Relaxed structures from a DFT study of the step SiH2Cl2(g) → SiH2Cl* + Cl* (at two bonded surface atoms (bare Ge and bare Ge)) on otherwise H-covered Si(110)

They can include metastable forms, forms that only their symmetry keeps from distorting, and reference structures, such as a clean host or a free molecule. Many lattices were held, and may come from another functional. Learned potentials proposed many of the starting structures, and made any amorphous part.

A slab (2 Cl, 2 Ge, 24 H and 59 Si atoms), relaxed in r2SCAN+rVV10 with the first 24 atoms held:
87
Lattice="11.5311 0 0 0 10.8716 0 0 0 22" pbc="T T F"
H 0 0.499 4.75
H 3.844 0.499 4.75
H 7.687 0.499 4.75
H 1.922 3.578 4.75
H 5.766 3.578 4.75
H 9.609 3.578 4.75
H 0 5.934 4.75
H 3.844 5.934 4.75
H 7.687 5.934 4.75
H 1.922 9.014 4.75
H 5.766 9.014 4.75
H 9.609 9.014 4.75
Si 0 1.359 5.967
Si 3.844 1.359 5.967
Si 7.687 1.359 5.967
Si 1.922 2.718 5.967
Si 5.766 2.718 5.967
Si 9.609 2.718 5.967
Si 0 6.795 5.967
Si 3.844 6.795 5.967
Si 7.687 6.795 5.967
Si 1.922 8.154 5.967
Si 5.766 8.154 5.967
Si 9.609 8.154 5.967
Si 0.001 0.002 7.878
Si 3.845 0.003 7.887
Si 7.684 0 7.879
Si 1.925 4.075 7.88
Si 5.763 4.077 7.879
Si 9.607 4.077 7.877
Si 0 5.428 7.873
Si 3.843 5.436 7.882
Si 7.687 5.434 7.879
Si 1.922 9.516 7.875
Si 5.764 9.513 7.879
Si 9.61 9.518 7.875
Si 0.001 1.368 9.792
Si 3.843 1.355 9.819
Si 7.684 1.362 9.797
Si 1.926 2.72 9.802
Si 5.762 2.723 9.804
Si 9.606 2.717 9.793
Si 3.84 6.796 9.801
Si 7.694 6.799 9.792
Si 11.529 6.785 9.787
Si 1.914 8.146 9.781
Si 5.766 8.148 9.792
Si 9.617 8.153 9.784
Si 0.001 0.016 11.709
Si 1.925 4.077 11.722
Si 5.767 4.133 11.695
Si 9.606 4.069 11.713
Si 11.526 5.426 11.707
Si 3.83 5.463 11.742
Si 7.704 5.455 11.72
Si 1.9 9.502 11.693
Si 5.772 9.496 11.715
Si 9.624 9.514 11.697
Si 3.836 10.826 11.718
Si 7.695 10.855 11.7
Si 7.75 1.318 13.626
Si 0.002 1.369 13.632
Si 1.898 2.732 13.646
Ge 5.79 2.655 13.569
Si 9.62 2.712 13.631
Si 7.707 6.816 13.634
Si 11.516 6.792 13.609
Si 5.777 8.142 13.632
Si 1.884 8.152 13.605
Si 9.617 8.162 13.61
Ge 3.792 1.294 13.697
Si 3.823 6.84 13.657
H -0.001 0.487 14.837
H 7.717 0.456 14.844
H 1.904 3.613 14.848
H 9.6 3.58 14.844
H 11.516 5.928 14.827
H 7.752 5.955 14.849
H 1.801 9.043 14.799
H 5.823 9.05 14.82
H 9.637 9.039 14.819
H 3.784 5.977 14.871
Cl 5.783 3.829 15.438
Si 3.974 0.304 15.868
H 3.693 9.727 15.931
H 5.329 0.575 16.403
Cl 2.602 1.245 17.084

A slab (2 Cl, 2 Ge, 24 H and 59 Si atoms), relaxed in rev-vdW-DF2 with the first 24 atoms held:
87
Lattice="11.5311 0 0 0 10.8716 0 0 0 22" pbc="T T F"
H 0 0.499 4.75
H 3.844 0.499 4.75
H 7.687 0.499 4.75
H 1.922 3.578 4.75
H 5.766 3.578 4.75
H 9.609 3.578 4.75
H 0 5.934 4.75
H 3.844 5.934 4.75
H 7.687 5.934 4.75
H 1.922 9.014 4.75
H 5.766 9.014 4.75
H 9.609 9.014 4.75
Si 0 1.359 5.967
Si 3.844 1.359 5.967
Si 7.687 1.359 5.967
Si 1.922 2.718 5.967
Si 5.766 2.718 5.967
Si 9.609 2.718 5.967
Si 0 6.795 5.967
Si 3.844 6.795 5.967
Si 7.687 6.795 5.967
Si 1.922 8.154 5.967
Si 5.766 8.154 5.967
Si 9.609 8.154 5.967
Si 0.002 0.006 7.89
Si 3.845 0.007 7.9
Si 7.684 0.004 7.892
Si 1.926 4.072 7.892
Si 5.763 4.074 7.892
Si 9.607 4.074 7.889
Si 0 5.43 7.885
Si 3.843 5.439 7.894
Si 7.687 5.437 7.891
Si 1.922 9.514 7.887
Si 5.764 9.511 7.891
Si 9.61 9.516 7.887
Si 0.001 1.367 9.814
Si 3.844 1.354 9.843
Si 7.683 1.361 9.821
Si 1.926 2.722 9.825
Si 5.761 2.726 9.829
Si 9.606 2.719 9.816
Si 3.839 6.795 9.824
Si 7.695 6.798 9.815
Si 11.528 6.783 9.809
Si 1.913 8.148 9.803
Si 5.767 8.151 9.816
Si 9.617 8.156 9.807
Si 0.001 0.022 11.744
Si 5.768 4.135 11.729
Si 9.605 4.065 11.748
Si 11.525 5.429 11.739
Si 1.898 9.498 11.727
Si 9.625 9.512 11.731
Si 7.694 10.86 11.736
Si 1.924 4.075 11.756
Si 3.828 5.469 11.776
Si 7.707 5.461 11.755
Si 5.772 9.492 11.751
Si 3.835 10.828 11.753
Ge 5.79 2.661 13.623
Si 7.753 1.313 13.682
Si 0.001 1.366 13.685
Si 1.893 2.744 13.699
Si 9.62 2.719 13.685
Si 3.821 6.834 13.709
Si 7.709 6.813 13.686
Si 11.514 6.787 13.659
Si 5.776 8.144 13.684
Si 1.882 8.155 13.654
Si 9.618 8.17 13.662
Ge 3.786 1.29 13.754
H 7.723 0.431 14.902
H 0 0.465 14.892
H 1.895 3.643 14.904
H 9.602 3.606 14.902
H 7.758 5.934 14.903
H 11.514 5.904 14.88
H 3.78 5.952 14.924
H 1.796 9.062 14.852
H 5.823 9.068 14.876
H 9.64 9.065 14.874
Cl 5.79 3.852 15.506
Si 3.974 0.285 15.935
H 3.676 9.699 16.001
H 5.338 0.555 16.48
Cl 2.592 1.245 17.154

A slab (2 Cl, 2 Ge, 24 H and 59 Si atoms), relaxed in PBEsol with the first 24 atoms held:
87
Lattice="11.5311 0 0 0 10.8716 0 0 0 22" pbc="T T F"
H 0 0.499 4.75
H 3.844 0.499 4.75
H 7.687 0.499 4.75
H 1.922 3.578 4.75
H 5.766 3.578 4.75
H 9.609 3.578 4.75
H 0 5.934 4.75
H 3.844 5.934 4.75
H 7.687 5.934 4.75
H 1.922 9.014 4.75
H 5.766 9.014 4.75
H 9.609 9.014 4.75
Si 0 1.359 5.967
Si 3.844 1.359 5.967
Si 7.687 1.359 5.967
Si 1.922 2.718 5.967
Si 5.766 2.718 5.967
Si 9.609 2.718 5.967
Si 0 6.795 5.967
Si 3.844 6.795 5.967
Si 7.687 6.795 5.967
Si 1.922 8.154 5.967
Si 5.766 8.154 5.967
Si 9.609 8.154 5.967
Si 0.001 0.003 7.878
Si 3.845 0.004 7.887
Si 7.684 0.001 7.879
Si 1.925 4.075 7.88
Si 5.764 4.076 7.88
Si 9.607 4.077 7.877
Si 0 5.428 7.874
Si 3.843 5.436 7.881
Si 7.687 5.435 7.879
Si 1.922 9.516 7.875
Si 5.764 9.513 7.878
Si 9.61 9.518 7.875
Si 0.001 1.368 9.792
Si 3.843 1.356 9.819
Si 7.684 1.363 9.796
Si 1.926 2.721 9.803
Si 5.762 2.723 9.805
Si 9.606 2.718 9.793
Si 3.839 6.796 9.8
Si 7.694 6.801 9.792
Si 11.528 6.785 9.788
Si 1.914 8.146 9.781
Si 5.765 8.149 9.791
Si 9.617 8.154 9.785
Si 0 0.016 11.71
Si 1.924 4.077 11.724
Si 5.767 4.135 11.694
Si 9.605 4.07 11.714
Si 11.526 5.427 11.708
Si 3.829 5.464 11.739
Si 7.704 5.46 11.721
Si 1.9 9.501 11.695
Si 5.771 9.497 11.714
Si 9.622 9.513 11.699
Si 3.835 10.829 11.719
Si 7.693 10.857 11.7
Si 7.747 1.32 13.628
Si 0 1.367 13.632
Si 1.894 2.732 13.649
Ge 5.788 2.662 13.573
Si 9.62 2.712 13.63
Si 7.702 6.818 13.638
Si 11.515 6.793 13.612
Si 5.772 8.146 13.632
Si 1.887 8.15 13.608
Si 9.615 8.162 13.613
Ge 3.79 1.298 13.699
Si 3.825 6.836 13.655
H 11.53 0.478 14.849
H 11.515 5.918 14.84
H 1.817 9.049 14.815
H 9.637 9.05 14.832
H 5.804 9.065 14.832
H 7.713 0.449 14.857
H 1.896 3.618 14.865
H 9.602 3.589 14.856
H 7.736 5.941 14.859
H 3.8 5.956 14.876
Cl 5.793 3.845 15.437
Si 3.978 0.293 15.863
H 3.678 9.702 15.912
H 5.351 0.554 16.4
Cl 2.617 1.235 17.1
